Crystal record: Zr2C3 (Cmcm)

This crystal was modelled from Zr2B3 (Cmcm; itself a constructed crystal) by replacing B by C.

Structure relaxed by r2SCAN in a DFT program. Relaxed separately: PBEsol and the machine-learned potential PET-MAD-S 1.6.

Computing times, on virtual CPUs of a shared AMD EPYC server
Method | k-points | One run
r2SCAN | 9×8×8 | 63 s on 1 CPU
PBEsol | 9×8×8 | 47 s on 1 CPU
r2SCAN+rVV10 | 9×8×8 | 84 s on 2 CPUs
PET-MAD-S 1.6 | n/a | under 1 s on 1 CPU
One run is the wall time to compute the 10-atom cell from scratch, at fixed geometry with those k-points, plus any analysis of its bands, orbitals and charges, which differs between methods.

An atom moved by 0.9 Å as the cell relaxed, so its bonds may not be those that it was built with. A machine-learned potential finds that this structure, once disturbed, distorts and gains at least 441 meV per atom. The formation energy's elemental references include diamond-cubic C. The density of states is a broadened average over interpolated bands, and can be 20% or more from the value at the Fermi level itself.

data_Zr2C3
_symmetry_space_group_name_H-M 'Cmcm'
_symmetry_Int_Tables_number 63
_cell_length_a 3.2
_cell_length_b 22.087
_cell_length_c 3.363
_cell_angle_alpha 90
_cell_angle_beta 90
_cell_angle_gamma 90
loop_
_atom_site_label
_atom_site_fract_x
_atom_site_fract_y
_atom_site_fract_z
C1 0 0.4171 0.25
C2 0 0.4823 0.25
C3 0 0.701 0.25
Zr1 0 0.064 0.25
Zr2 0 0.1968 0.75

At 0 K, r2SCAN finds a vibration that is very soft or unstable.

Property | Method and value
Formation energy (eV/atom) | r2SCAN gives −0.220, PBEsol gives −0.143, PET-MAD-S 1.6 gives −0.204
Volume per atom (Å³) | r2SCAN gives 11.89, PBEsol gives 11.30, PET-MAD-S 1.6 gives 11.76
Density of states at E_F (states/eV per atom) | r2SCAN gives 0.15, PBEsol gives 0.23
Highest phonon at Γ (cm⁻¹) | PBEsol gives 1049, PET-MAD-S 1.6 gives 1136

It has no band gap in r2SCAN, and the states at the Fermi level are mainly C p and Zr d.